Relaxed crystal structures

Bi3Al5O12 (Ia-3d), relaxed in r2SCAN:
{"group": "Ia-3d", "cell": {"a": 12.269}, "sites": [["Bi", "24c", 0.125, 0, 0.25], ["Al", "16a", 0, 0, 0], ["Al", "24d", 0.375, 0, 0.25], ["O", "96h", 0.0343, 0.0464, 0.6468]]}

Dy3Ga5O12 (Ia-3d), relaxed in r2SCAN:
{"group": "Ia-3d", "cell": {"a": 12.267}, "sites": [["Dy", "24c", 0.125, 0, 0.25], ["Ga", "16a", 0, 0, 0], ["Ga", "24d", 0.375, 0, 0.25], ["O", "96h", 0.0276, 0.0556, 0.6499]]}

Bi3In5O12 (Ia-3d), relaxed in r2SCAN:
{"group": "Ia-3d", "cell": {"a": 13.242}, "sites": [["Bi", "24c", 0.125, 0, 0.25], ["In", "16a", 0, 0, 0], ["In", "24d", 0.375, 0, 0.25], ["O", "96h", 0.0239, 0.0609, 0.6504]]}

La3Sc5O12 (Ia-3d), relaxed in r2SCAN:
{"group": "Ia-3d", "cell": {"a": 13.16}, "sites": [["La", "24c", 0.125, 0, 0.25], ["Sc", "16a", 0, 0, 0], ["Sc", "24d", 0.375, 0, 0.25], ["O", "96h", 0.0269, 0.0541, 0.6503]]}

Lu3Al5O12 (Ia-3d), relaxed in r2SCAN:
{"group": "Ia-3d", "cell": {"a": 11.898}, "sites": [["Lu", "24c", 0.125, 0, 0.25], ["Al", "16a", 0, 0, 0], ["Al", "24d", 0.375, 0, 0.25], ["O", "96h", 0.0298, 0.0522, 0.6495]]}
